Relaxed structures from a DFT study of Sc on Mo's site in free-standing monolayer 2H-MoSe2

They can include metastable forms and reference structures, such as a clean host or a free molecule. Learned potentials proposed many of the starting structures, and made any amorphous part.

A slab (Mo35ScSe72, net moment 3 μB), relaxed in HSE06:
108
Lattice="19.6876 0 0 -9.8438 17.05 0 0 0 19" pbc="T T F"
Se 6.568 1.895 7.849
Se 9.844 1.896 7.848
Se 13.12 1.895 7.85
Se 0 2.025 7.826
Se 4.926 4.74 7.849
Se 14.762 4.74 7.849
Se -1.652 4.8 7.831
Se 1.652 4.8 7.831
Se -3.285 7.593 7.846
Se 0 7.602 7.847
Se 3.286 7.593 7.846
Se 6.565 7.576 7.848
Se 13.123 7.576 7.848
Se -4.911 10.408 7.846
Se -1.636 10.422 7.845
Se 1.637 10.422 7.845
Se 4.911 10.408 7.846
Se 8.202 10.414 7.849
Se 11.486 10.414 7.85
Se -6.512 13.219 7.832
Se -3.26 13.249 7.848
Se 3.261 13.249 7.847
Se 6.513 13.219 7.832
Se 0 13.256 7.845
Se -8.089 16.037 7.825
Se 8.09 16.037 7.826
Se -4.86 16.08 7.832
Se -1.625 16.099 7.847
Se 1.626 16.099 7.846
Se 4.861 16.08 7.832
Se 3.272 1.888 7.874
Se 16.416 1.888 7.874
Se 8.205 4.737 7.85
Se 11.483 4.737 7.85
Se 9.844 7.576 7.85
Se 9.844 13.273 7.874
Sc 0.001 -0.001 9.5
Mo 9.844 0.001 9.5
Mo 4.931 2.846 9.5
Mo 8.206 2.841 9.5
Mo 11.482 2.841 9.5
Mo 14.757 2.846 9.5
Mo -1.652 2.955 9.5
Mo 1.653 2.955 9.5
Mo -3.289 5.708 9.5
Mo 0 5.716 9.5
Mo 3.289 5.708 9.5
Mo 6.564 5.686 9.5
Mo 9.844 5.683 9.5
Mo 13.124 5.686 9.5
Mo -4.923 8.524 9.5
Mo -1.642 8.537 9.5
Mo 1.643 8.537 9.5
Mo 4.923 8.524 9.5
Mo 8.202 8.522 9.5
Mo 11.486 8.522 9.5
Mo -6.545 11.347 9.5
Mo 6.545 11.347 9.5
Mo -3.271 11.358 9.5
Mo 0 11.366 9.5
Mo 3.272 11.359 9.5
Mo 9.844 11.357 9.5
Mo -8.11 14.141 9.5
Mo 8.111 14.141 9.5
Mo -4.893 14.192 9.5
Mo -1.629 14.204 9.5
Mo 1.629 14.204 9.5
Mo 4.894 14.192 9.5
Mo -6.458 17.003 9.5
Mo -3.256 17.044 9.5
Mo 3.256 17.044 9.5
Mo 6.459 17.004 9.5
Se 3.271 1.888 11.125
Se 16.417 1.889 11.126
Se 8.205 4.737 11.15
Se 11.483 4.737 11.15
Se 9.844 7.576 11.15
Se 9.844 13.273 11.126
Se 6.568 1.896 11.151
Se 9.844 1.897 11.152
Se 13.12 1.895 11.151
Se 0 2.024 11.174
Se 4.926 4.74 11.151
Se 14.762 4.74 11.151
Se -1.652 4.8 11.168
Se 1.652 4.8 11.168
Se -3.285 7.593 11.154
Se 0 7.601 11.153
Se 3.286 7.593 11.154
Se 6.565 7.576 11.152
Se 13.123 7.576 11.152
Se -4.911 10.408 11.154
Se -1.636 10.422 11.155
Se 1.637 10.422 11.155
Se 4.911 10.408 11.154
Se 8.202 10.414 11.151
Se 11.486 10.414 11.151
Se -6.512 13.219 11.169
Se -3.26 13.249 11.153
Se 3.261 13.249 11.153
Se 6.513 13.219 11.169
Se 0 13.256 11.155
Se -8.089 16.037 11.175
Se 8.091 16.037 11.174
Se -4.86 16.08 11.169
Se -1.625 16.099 11.154
Se 1.626 16.099 11.154
Se 4.861 16.08 11.169

A slab (Mo35ScSe72, net moment 1 μB), relaxed in HSE06:
108
Lattice="19.6876 0 0 -9.8438 17.05 0 0 0 19" pbc="T T F"
Se 9.843 1.897 7.847
Se 13.119 1.896 7.847
Se 0.002 2.026 7.831
Se 11.482 4.738 7.849
Se 14.762 4.741 7.848
Se -1.652 4.8 7.836
Se 1.654 4.802 7.835
Se -3.285 7.593 7.845
Se 0.001 7.602 7.847
Se 3.286 7.592 7.847
Se 6.565 7.576 7.849
Se 9.844 7.576 7.849
Se 13.123 7.576 7.847
Se -4.91 10.407 7.845
Se -1.636 10.421 7.845
Se 1.637 10.421 7.845
Se 4.911 10.407 7.845
Se 8.202 10.413 7.848
Se 11.486 10.414 7.849
Se -6.509 13.216 7.832
Se -3.259 13.248 7.847
Se 3.26 13.248 7.844
Se 6.512 13.216 7.831
Se 0.001 13.256 7.844
Se -8.079 16.032 7.829
Se 8.091 16.035 7.828
Se -4.856 16.079 7.832
Se -1.624 16.099 7.845
Se 1.625 16.098 7.843
Se 4.861 16.081 7.833
Se 3.272 1.886 7.876
Se 6.567 1.896 7.851
Se 16.415 1.891 7.868
Se 4.925 4.74 7.85
Se 8.204 4.737 7.85
Se 9.847 13.273 7.873
Mo 9.845 0.001 9.499
Mo 4.929 2.847 9.502
Mo 8.207 2.842 9.5
Mo 11.482 2.843 9.498
Mo 14.759 2.845 9.498
Mo -1.657 2.946 9.5
Mo 1.65 2.953 9.502
Mo -3.292 5.71 9.499
Mo 0.001 5.718 9.501
Mo 3.292 5.709 9.501
Mo 6.564 5.685 9.501
Mo 9.844 5.683 9.499
Mo 13.123 5.685 9.499
Mo -4.923 8.524 9.499
Mo -1.642 8.536 9.5
Mo 1.643 8.537 9.5
Mo 4.923 8.524 9.5
Mo 8.203 8.522 9.5
Mo 11.486 8.522 9.499
Mo -6.543 11.345 9.499
Mo 6.545 11.344 9.499
Mo -3.271 11.358 9.499
Mo 0.001 11.366 9.499
Mo 3.272 11.359 9.499
Mo 9.843 11.358 9.499
Mo -8.109 14.136 9.5
Mo 8.112 14.144 9.498
Mo -4.891 14.19 9.5
Mo -1.628 14.204 9.499
Mo 1.63 14.204 9.498
Mo 4.892 14.189 9.497
Sc -9.837 17.046 9.5
Mo -6.452 17.003 9.502
Mo -3.253 17.044 9.5
Mo 3.253 17.046 9.497
Mo 6.464 17.011 9.497
Se 3.272 1.885 11.128
Se 13.119 1.895 11.148
Se 16.413 1.889 11.129
Se 11.483 4.737 11.149
Se 14.761 4.74 11.149
Se 9.844 7.576 11.149
Se 11.485 10.414 11.149
Se 9.846 13.273 11.125
Se 6.569 1.896 11.151
Se 9.845 1.897 11.151
Se 0.001 2.025 11.171
Se 4.926 4.74 11.152
Se 8.206 4.737 11.15
Se -1.653 4.8 11.164
Se 1.653 4.803 11.168
Se -3.285 7.593 11.154
Se 0 7.603 11.154
Se 3.286 7.594 11.155
Se 6.565 7.577 11.151
Se 13.123 7.576 11.151
Se -4.91 10.407 11.153
Se -1.635 10.421 11.154
Se 1.637 10.422 11.154
Se 4.911 10.408 11.153
Se 8.202 10.414 11.15
Se -6.509 13.216 11.168
Se -3.258 13.248 11.152
Se 3.261 13.249 11.151
Se 6.511 13.217 11.165
Se 0.002 13.256 11.153
Se -8.081 16.031 11.172
Se 8.089 16.035 11.169
Se -4.855 16.078 11.169
Se -1.623 16.098 11.153
Se 1.626 16.098 11.152
Se 4.861 16.081 11.161

A slab (Mo35ScSe72, net moment 1 μB), relaxed in HSE06:
108
Lattice="19.6876 0 0 -9.8438 17.05 0 0 0 19" pbc="T T F"
Se 6.568 1.895 7.849
Se 9.844 1.896 7.849
Se 13.12 1.894 7.849
Se 0.001 2.035 7.829
Se -1.652 4.804 7.832
Se 1.653 4.804 7.832
Se -3.286 7.594 7.846
Se 0 7.603 7.847
Se 3.286 7.594 7.846
Se 6.565 7.576 7.849
Se 9.844 7.575 7.85
Se 13.123 7.576 7.848
Se -4.91 10.407 7.846
Se -1.636 10.422 7.845
Se 1.637 10.422 7.845
Se 4.911 10.407 7.845
Se 8.202 10.413 7.85
Se -6.512 13.218 7.836
Se -3.259 13.248 7.847
Se 3.26 13.248 7.846
Se 6.513 13.218 7.836
Se 0 13.255 7.845
Se -8.088 16.038 7.831
Se 8.089 16.037 7.831
Se -4.857 16.079 7.833
Se -1.624 16.098 7.846
Se 1.625 16.097 7.846
Se 4.858 16.079 7.833
Se 3.27 1.889 7.875
Se 16.418 1.889 7.875
Se 4.926 4.739 7.85
Se 8.205 4.736 7.85
Se 11.483 4.736 7.85
Se 14.762 4.739 7.85
Se 11.487 10.413 7.85
Se 9.845 13.269 7.871
Sc 0.001 0.006 9.5
Mo 9.844 0 9.5
Mo 4.93 2.844 9.5
Mo 8.206 2.841 9.5
Mo 11.482 2.841 9.5
Mo 14.758 2.844 9.5
Mo -1.655 2.959 9.5
Mo 1.656 2.959 9.5
Mo -3.29 5.71 9.5
Mo 0 5.718 9.5
Mo 3.29 5.71 9.5
Mo 6.564 5.685 9.5
Mo 9.844 5.682 9.5
Mo 13.124 5.685 9.5
Mo -4.923 8.524 9.5
Mo -1.643 8.537 9.5
Mo 1.643 8.537 9.5
Mo 4.923 8.524 9.5
Mo 8.203 8.521 9.5
Mo 11.486 8.521 9.5
Mo -6.544 11.344 9.5
Mo 6.545 11.343 9.5
Mo -3.271 11.358 9.5
Mo 0 11.366 9.5
Mo 3.272 11.359 9.5
Mo 9.844 11.358 9.5
Mo -8.119 14.14 9.5
Mo 8.12 14.14 9.5
Mo -4.89 14.191 9.5
Mo -1.629 14.203 9.5
Mo 1.629 14.203 9.5
Mo 4.891 14.19 9.5
Mo -6.459 17.001 9.5
Mo -3.253 17.044 9.5
Mo 3.253 17.044 9.5
Mo 6.46 17.001 9.5
Se 3.27 1.889 11.126
Se 16.419 1.89 11.126
Se 14.762 4.739 11.15
Se 9.844 13.269 11.13
Se 6.568 1.895 11.151
Se 9.844 1.896 11.151
Se 13.12 1.895 11.151
Se 0.001 2.035 11.171
Se 4.926 4.739 11.15
Se 8.205 4.736 11.15
Se 11.483 4.736 11.15
Se -1.652 4.804 11.168
Se 1.653 4.804 11.168
Se -3.285 7.593 11.154
Se 0 7.603 11.153
Se 3.286 7.594 11.154
Se 6.565 7.576 11.152
Se 9.844 7.575 11.15
Se 13.123 7.576 11.152
Se -4.91 10.407 11.155
Se -1.636 10.422 11.155
Se 1.637 10.422 11.155
Se 4.911 10.407 11.155
Se 8.202 10.413 11.151
Se 11.486 10.413 11.15
Se -6.512 13.218 11.165
Se -3.259 13.248 11.154
Se 3.26 13.248 11.154
Se 6.513 13.218 11.164
Se 0 13.255 11.155
Se -8.088 16.038 11.17
Se 8.089 16.037 11.17
Se -4.857 16.079 11.168
Se -1.624 16.097 11.155
Se 1.625 16.097 11.154
Se 4.858 16.079 11.167

A slab (Mo35ScSe72, charge -1, net moment 2 μB), relaxed in r2SCAN+rVV10:
108
Lattice="19.822 0 0 -9.911 17.1663 0 0 0 19" pbc="T T F"
Se 3.312 1.912 7.842
Se 6.615 1.908 7.845
Se 9.914 1.909 7.843
Se 13.218 1.907 7.845
Se -0.004 2.018 7.817
Se -1.658 4.829 7.829
Se 1.666 4.803 7.844
Se 4.96 4.775 7.845
Se 8.263 4.771 7.843
Se 11.565 4.769 7.844
Se 14.869 4.77 7.843
Se -3.303 7.645 7.84
Se 0.004 7.649 7.839
Se 3.305 7.642 7.837
Se 6.61 7.631 7.843
Se 9.913 7.632 7.845
Se 13.216 7.63 7.843
Se -4.942 10.483 7.84
Se -1.646 10.493 7.838
Se 1.647 10.491 7.839
Se 4.943 10.479 7.84
Se 8.26 10.493 7.845
Se 11.565 10.492 7.843
Se -6.556 13.315 7.828
Se -3.284 13.345 7.839
Se -0.001 13.347 7.839
Se 3.281 13.338 7.84
Se 6.554 13.31 7.824
Se -8.164 16.152 7.818
Se -4.918 16.207 7.844
Se -1.64 16.208 7.837
Se 1.636 16.208 7.84
Se 4.895 16.188 7.825
Se 8.153 16.151 7.829
Se 16.541 1.897 7.871
Se 9.913 13.378 7.872
Sc 0.018 0.007 9.501
Mo 3.363 0.011 9.5
Mo 1.69 2.905 9.5
Mo 4.962 2.865 9.5
Mo 8.266 2.864 9.5
Mo 11.565 2.86 9.5
Mo 14.869 2.865 9.5
Mo -1.637 2.962 9.5
Mo -3.309 5.747 9.5
Mo 6.614 5.726 9.5
Mo 9.914 5.724 9.5
Mo 13.218 5.724 9.5
Mo -0.001 5.755 9.5
Mo 3.313 5.751 9.5
Mo -4.952 8.585 9.5
Mo -1.648 8.595 9.5
Mo 1.655 8.593 9.5
Mo 4.953 8.583 9.5
Mo 8.259 8.586 9.5
Mo 11.567 8.585 9.5
Mo -6.588 11.427 9.5
Mo -3.291 11.441 9.5
Mo 0 11.444 9.499
Mo 3.293 11.436 9.5
Mo 6.587 11.426 9.5
Mo 9.915 11.444 9.5
Mo 8.16 14.241 9.5
Mo -8.161 14.265 9.5
Mo -4.927 14.287 9.5
Mo -1.641 14.302 9.5
Mo 1.639 14.3 9.5
Mo 4.924 14.286 9.5
Mo 6.504 17.116 9.501
Mo -3.274 17.159 9.5
Mo -0.002 17.164 9.5
Mo 3.278 17.158 9.5
Se 16.541 1.897 11.13
Se 9.913 13.378 11.128
Se 3.312 1.912 11.157
Se 6.615 1.908 11.154
Se 9.914 1.908 11.156
Se 13.217 1.907 11.155
Se -0.005 2.018 11.182
Se -1.658 4.83 11.171
Se 1.666 4.803 11.155
Se 4.96 4.775 11.154
Se 8.263 4.771 11.157
Se 11.565 4.769 11.155
Se 14.869 4.77 11.157
Se -3.303 7.645 11.159
Se 0.004 7.65 11.16
Se 3.305 7.642 11.162
Se 6.61 7.631 11.156
Se 9.913 7.632 11.155
Se 13.216 7.63 11.157
Se -4.942 10.483 11.159
Se -1.646 10.493 11.161
Se 1.647 10.491 11.16
Se 4.943 10.479 11.16
Se 8.26 10.493 11.155
Se 11.566 10.492 11.157
Se -6.556 13.315 11.171
Se -3.283 13.345 11.16
Se -0.001 13.347 11.16
Se 3.281 13.338 11.159
Se 6.554 13.31 11.176
Se -8.163 16.152 11.183
Se -4.918 16.207 11.156
Se -1.64 16.208 11.162
Se 1.636 16.208 11.16
Se 4.894 16.188 11.175
Se 8.153 16.15 11.172

A slab (Mo35ScSe72, charge -1), relaxed in r2SCAN+rVV10:
108
Lattice="19.822 0 0 -9.911 17.1663 0 0 0 19" pbc="T T F"
Se 6.613 1.907 7.845
Se 9.914 1.907 7.843
Se 13.216 1.907 7.844
Se 0.003 2.043 7.843
Se -1.664 4.833 7.837
Se 1.67 4.833 7.838
Se 4.96 4.769 7.844
Se 8.263 4.768 7.843
Se 11.565 4.768 7.843
Se 14.868 4.768 7.844
Se -3.303 7.647 7.838
Se 3.309 7.647 7.837
Se 6.611 7.628 7.843
Se 9.914 7.628 7.843
Se 13.217 7.628 7.843
Se 0.003 7.656 7.837
Se -4.938 10.478 7.837
Se -1.644 10.492 7.838
Se 1.65 10.492 7.838
Se 4.944 10.478 7.837
Se 8.261 10.487 7.844
Se 11.566 10.487 7.845
Se -6.555 13.305 7.837
Se -3.276 13.336 7.838
Se 0.003 13.345 7.838
Se 3.283 13.336 7.838
Se 6.561 13.305 7.838
Se -8.137 16.143 7.843
Se 8.143 16.143 7.843
Se -4.889 16.192 7.838
Se -1.632 16.205 7.837
Se 1.637 16.205 7.838
Se 4.894 16.192 7.837
Se 3.294 1.899 7.858
Se 16.535 1.898 7.86
Se 9.914 13.365 7.859
Sc 0.003 -0.001 9.5
Mo 4.957 2.859 9.5
Mo 8.264 2.861 9.5
Mo 11.565 2.861 9.5
Mo 14.871 2.859 9.5
Mo -1.661 2.953 9.5
Mo 1.669 2.951 9.5
Mo 6.612 5.722 9.5
Mo 9.914 5.721 9.499
Mo 13.216 5.722 9.5
Mo -3.313 5.755 9.5
Mo 0.003 5.767 9.5
Mo 3.319 5.756 9.5
Mo -4.95 8.584 9.5
Mo -1.649 8.596 9.5
Mo 1.655 8.596 9.5
Mo 4.955 8.584 9.5
Mo 8.262 8.58 9.5
Mo 11.566 8.58 9.5
Mo -6.581 11.415 9.5
Mo -3.289 11.436 9.5
Mo 0.003 11.443 9.5
Mo 3.295 11.436 9.5
Mo 6.587 11.415 9.5
Mo 9.914 11.445 9.5
Mo -8.183 14.247 9.5
Mo 8.19 14.247 9.5
Mo -4.913 14.281 9.5
Mo -1.636 14.298 9.5
Mo 1.643 14.297 9.5
Mo 4.919 14.281 9.5
Mo -6.519 17.131 9.5
Mo 6.524 17.129 9.5
Mo -3.265 17.159 9.5
Mo 0.003 17.162 9.5
Mo 3.271 17.159 9.5
Se 3.295 1.899 11.141
Se 16.535 1.898 11.14
Se 9.915 13.365 11.141
Se 6.613 1.907 11.155
Se 9.914 1.907 11.156
Se 13.216 1.907 11.155
Se 0.003 2.043 11.156
Se -1.664 4.833 11.163
Se 1.67 4.833 11.162
Se 4.96 4.769 11.155
Se 8.263 4.768 11.156
Se 11.565 4.768 11.156
Se 14.868 4.769 11.155
Se -3.303 7.647 11.162
Se 3.309 7.647 11.163
Se 6.611 7.628 11.156
Se 9.914 7.627 11.156
Se 13.217 7.628 11.156
Se 0.003 7.656 11.162
Se -4.938 10.478 11.163
Se -1.644 10.492 11.162
Se 1.65 10.492 11.162
Se 4.944 10.478 11.163
Se 8.261 10.487 11.155
Se 11.566 10.487 11.155
Se -6.555 13.305 11.162
Se -3.276 13.336 11.162
Se 0.003 13.345 11.162
Se 3.282 13.336 11.163
Se 6.561 13.305 11.162
Se -8.137 16.143 11.157
Se 8.143 16.143 11.157
Se -4.889 16.192 11.162
Se -1.632 16.205 11.163
Se 1.637 16.205 11.162
Se 4.894 16.192 11.163

A slab (Mo35ScSe72, charge -1, net moment 2 μB), relaxed in HSE06:
108
Lattice="19.6876 0 0 -9.8438 17.05 0 0 0 19" pbc="T T F"
Se 3.292 1.901 7.85
Se -0.005 2.012 7.82
Se 8.207 4.738 7.85
Se -1.647 4.8 7.834
Se -3.282 7.593 7.848
Se 0.003 7.597 7.847
Se 3.282 7.589 7.844
Se 13.126 7.578 7.85
Se -4.909 10.411 7.848
Se -1.637 10.422 7.846
Se 1.634 10.419 7.846
Se 4.907 10.406 7.847
Se -6.51 13.223 7.833
Se 3.255 13.246 7.847
Se 6.504 13.217 7.829
Se -3.263 13.254 7.847
Se -0.003 13.255 7.846
Se -8.103 16.039 7.819
Se 8.088 16.036 7.835
Se -1.631 16.098 7.844
Se 1.622 16.097 7.847
Se 4.855 16.075 7.83
Se 6.572 1.895 7.853
Se 9.846 1.895 7.851
Se 13.126 1.893 7.852
Se 16.43 1.885 7.881
Se 4.927 4.744 7.853
Se 11.486 4.736 7.852
Se 14.767 4.738 7.85
Se 1.654 4.769 7.851
Se 6.564 7.579 7.851
Se 9.845 7.579 7.852
Se 8.202 10.421 7.852
Se 11.486 10.42 7.85
Se 9.847 13.287 7.882
Se -4.887 16.098 7.851
Sc 0.022 0.011 9.5
Mo 3.343 0.018 9.5
Mo 4.931 2.847 9.5
Mo 8.21 2.845 9.5
Mo 11.486 2.84 9.5
Mo 14.764 2.845 9.5
Mo 1.686 2.885 9.5
Mo -1.628 2.953 9.5
Mo -3.287 5.708 9.5
Mo -0.004 5.716 9.5
Mo 3.29 5.712 9.5
Mo 6.569 5.687 9.5
Mo 9.846 5.684 9.5
Mo 13.127 5.685 9.5
Mo -4.92 8.526 9.5
Mo -1.638 8.537 9.5
Mo 1.643 8.534 9.5
Mo 4.917 8.523 9.5
Mo 8.202 8.527 9.5
Mo 11.488 8.526 9.5
Mo -6.544 11.349 9.5
Mo 6.54 11.347 9.5
Mo -3.27 11.362 9.5
Mo -0.002 11.366 9.5
Mo 3.268 11.357 9.5
Mo 9.846 11.363 9.5
Mo 8.097 14.138 9.5
Mo -8.099 14.163 9.5
Mo -4.895 14.189 9.5
Mo -1.631 14.205 9.5
Mo 1.626 14.202 9.5
Mo 4.885 14.187 9.5
Mo -3.252 17.043 9.5
Mo -0.004 17.047 9.5
Mo 3.253 17.04 9.5
Mo 6.449 16.994 9.5
Se 6.571 1.895 11.147
Se 9.846 1.895 11.149
Se 13.126 1.893 11.148
Se 16.43 1.885 11.119
Se 4.927 4.744 11.147
Se 11.486 4.736 11.148
Se 14.767 4.738 11.15
Se 1.654 4.768 11.149
Se 6.564 7.579 11.149
Se 9.845 7.579 11.148
Se 13.126 7.578 11.15
Se 8.202 10.421 11.148
Se 11.486 10.42 11.15
Se 9.847 13.287 11.118
Se -4.887 16.098 11.149
Se 3.292 1.901 11.15
Se -0.005 2.012 11.18
Se 8.207 4.738 11.15
Se -1.647 4.8 11.166
Se -3.282 7.593 11.152
Se 0.003 7.597 11.153
Se 3.282 7.589 11.156
Se -4.909 10.411 11.152
Se -1.637 10.422 11.154
Se 1.634 10.419 11.154
Se 4.907 10.406 11.153
Se -6.51 13.223 11.167
Se 3.255 13.246 11.153
Se 6.504 13.217 11.171
Se -3.263 13.254 11.153
Se -0.003 13.255 11.154
Se -8.103 16.039 11.181
Se 8.088 16.036 11.165
Se -1.631 16.097 11.156
Se 1.622 16.097 11.153
Se 4.855 16.074 11.17

A slab (Mo35ScSe72, charge -1), relaxed in HSE06:
108
Lattice="19.6876 0 0 -9.8438 17.05 0 0 0 19" pbc="T T F"
Se 9.845 1.895 7.85
Se 0.002 2.044 7.849
Se 4.925 4.74 7.85
Se 8.205 4.737 7.849
Se 11.484 4.736 7.85
Se -1.656 4.806 7.843
Se 1.658 4.804 7.843
Se -3.285 7.597 7.844
Se 0 7.606 7.843
Se 3.284 7.597 7.843
Se 6.564 7.577 7.85
Se 9.844 7.576 7.849
Se -4.908 10.408 7.843
Se -1.636 10.423 7.845
Se 1.635 10.423 7.845
Se 4.906 10.407 7.843
Se -6.515 13.215 7.845
Se -3.259 13.248 7.844
Se 3.256 13.246 7.844
Se 6.511 13.212 7.844
Se -0.001 13.256 7.845
Se -8.076 16.029 7.843
Se -4.857 16.084 7.843
Se -1.623 16.096 7.843
Se 1.622 16.096 7.844
Se 4.853 16.081 7.844
Se 3.272 1.888 7.864
Se 6.566 1.896 7.85
Se 13.123 1.895 7.851
Se 16.422 1.885 7.869
Se 14.764 4.737 7.851
Se 13.124 7.577 7.85
Se 8.202 10.416 7.851
Se 11.485 10.416 7.851
Se 9.844 13.273 7.865
Se 8.072 16.026 7.851
Mo 4.923 2.843 9.498
Mo 8.206 2.844 9.499
Mo 11.483 2.843 9.499
Mo 14.767 2.84 9.5
Mo -1.65 2.941 9.5
Mo 1.659 2.936 9.499
Mo -3.294 5.718 9.5
Mo 0 5.731 9.499
Mo 3.296 5.72 9.499
Mo 6.566 5.684 9.499
Mo 9.844 5.683 9.499
Mo 13.124 5.684 9.499
Mo -4.919 8.527 9.499
Mo -1.641 8.539 9.499
Mo 1.641 8.539 9.499
Mo 4.919 8.527 9.499
Mo 8.204 8.522 9.499
Mo 11.484 8.522 9.499
Mo -6.539 11.338 9.499
Mo 6.537 11.336 9.5
Mo -3.27 11.359 9.499
Mo -0.001 11.367 9.499
Mo 3.269 11.359 9.499
Mo 9.843 11.366 9.5
Mo -8.133 14.147 9.5
Mo 8.129 14.146 9.5
Mo -4.883 14.187 9.499
Mo -1.629 14.202 9.499
Mo 1.627 14.201 9.5
Mo 4.88 14.184 9.5
Sc -9.837 17.046 9.5
Mo -6.473 17.019 9.498
Mo -3.245 17.044 9.499
Mo -0.001 17.047 9.499
Mo 3.244 17.044 9.5
Mo 6.471 17.008 9.501
Se 3.273 1.888 11.133
Se 6.566 1.896 11.146
Se 9.844 1.896 11.148
Se 13.123 1.895 11.148
Se 16.422 1.886 11.132
Se 0.002 2.045 11.15
Se 4.925 4.739 11.147
Se 8.205 4.737 11.149
Se 11.484 4.737 11.149
Se 14.764 4.738 11.148
Se 6.563 7.577 11.148
Se 9.844 7.576 11.149
Se 13.124 7.577 11.148
Se 8.202 10.415 11.148
Se 11.485 10.416 11.147
Se 9.844 13.273 11.135
Se -1.656 4.806 11.156
Se 1.659 4.804 11.154
Se -3.285 7.597 11.155
Se 0 7.606 11.155
Se 3.284 7.597 11.155
Se -4.908 10.408 11.155
Se -1.636 10.423 11.154
Se 1.635 10.422 11.154
Se 4.906 10.407 11.155
Se -6.514 13.215 11.154
Se -3.259 13.248 11.154
Se 3.255 13.246 11.155
Se 6.512 13.211 11.156
Se -0.001 13.255 11.154
Se -8.074 16.029 11.155
Se 8.073 16.025 11.15
Se -4.858 16.085 11.154
Se -1.624 16.097 11.155
Se 1.621 16.096 11.155
Se 4.852 16.081 11.157

A slab (Mo35ScSe72, charge -1), relaxed in HSE06:
108
Lattice="19.6876 0 0 -9.8438 17.05 0 0 0 19" pbc="T T F"
Se -0.004 2.019 7.825
Se 8.206 4.738 7.85
Se -1.649 4.802 7.836
Se 1.654 4.776 7.849
Se -3.283 7.594 7.847
Se 0.003 7.599 7.846
Se 3.282 7.591 7.844
Se -4.909 10.41 7.847
Se -1.636 10.422 7.846
Se 1.635 10.42 7.846
Se 4.907 10.407 7.846
Se -6.509 13.22 7.835
Se 3.256 13.246 7.847
Se 6.506 13.217 7.832
Se -3.261 13.253 7.846
Se -0.002 13.256 7.846
Se -8.097 16.036 7.825
Se 8.089 16.037 7.838
Se -4.88 16.095 7.849
Se -1.629 16.097 7.844
Se 1.622 16.097 7.847
Se 4.856 16.076 7.833
Se 3.289 1.899 7.852
Se 6.571 1.894 7.852
Se 9.846 1.895 7.851
Se 13.126 1.893 7.852
Se 16.428 1.887 7.879
Se 4.926 4.743 7.852
Se 11.485 4.736 7.852
Se 14.766 4.738 7.851
Se 6.564 7.579 7.851
Se 9.844 7.578 7.852
Se 13.125 7.578 7.85
Se 8.202 10.42 7.852
Se 11.486 10.419 7.85
Se 9.848 13.284 7.879
Sc 0.019 0.01 9.5
Mo 3.349 0.008 9.5
Mo 4.929 2.845 9.5
Mo 8.209 2.845 9.5
Mo 11.486 2.841 9.5
Mo 14.765 2.845 9.5
Mo 1.681 2.896 9.5
Mo -1.633 2.951 9.5
Mo -3.289 5.711 9.5
Mo -0.003 5.72 9.5
Mo 3.29 5.714 9.5
Mo 6.568 5.687 9.5
Mo 9.845 5.684 9.5
Mo 13.126 5.685 9.5
Mo -4.92 8.526 9.5
Mo -1.639 8.538 9.5
Mo 1.643 8.536 9.5
Mo 4.918 8.524 9.5
Mo 8.203 8.527 9.5
Mo 11.487 8.525 9.5
Mo -6.543 11.346 9.5
Mo 6.54 11.345 9.5
Mo -3.269 11.362 9.5
Mo -0.001 11.366 9.5
Mo 3.269 11.358 9.5
Mo 9.846 11.364 9.5
Mo 8.104 14.139 9.5
Mo -8.104 14.159 9.5
Mo -4.892 14.187 9.5
Mo -1.63 14.205 9.5
Mo 1.627 14.202 9.5
Mo 4.885 14.187 9.5
Mo -3.25 17.042 9.5
Mo -0.003 17.047 9.5
Mo 3.251 17.041 9.5
Mo 6.453 17 9.501
Se 3.289 1.899 11.147
Se 6.57 1.895 11.147
Se 9.845 1.895 11.149
Se 13.125 1.893 11.149
Se 16.428 1.887 11.122
Se 4.926 4.742 11.147
Se 8.206 4.738 11.15
Se 11.485 4.736 11.148
Se 14.766 4.738 11.15
Se 6.564 7.579 11.149
Se 9.844 7.578 11.148
Se 13.125 7.578 11.15
Se 8.202 10.42 11.148
Se 11.486 10.419 11.15
Se 9.848 13.284 11.122
Se -0.004 2.02 11.175
Se -1.649 4.802 11.164
Se 1.655 4.776 11.15
Se -3.282 7.594 11.153
Se 0.003 7.599 11.154
Se 3.282 7.591 11.156
Se -4.908 10.41 11.153
Se -1.636 10.422 11.154
Se 1.635 10.42 11.154
Se 4.907 10.406 11.154
Se -6.509 13.22 11.165
Se 3.256 13.246 11.154
Se 6.506 13.217 11.168
Se -3.261 13.253 11.154
Se -0.002 13.255 11.154
Se -8.096 16.036 11.175
Se 8.09 16.036 11.163
Se -4.88 16.096 11.15
Se -1.629 16.097 11.156
Se 1.622 16.096 11.154
Se 4.855 16.076 11.168
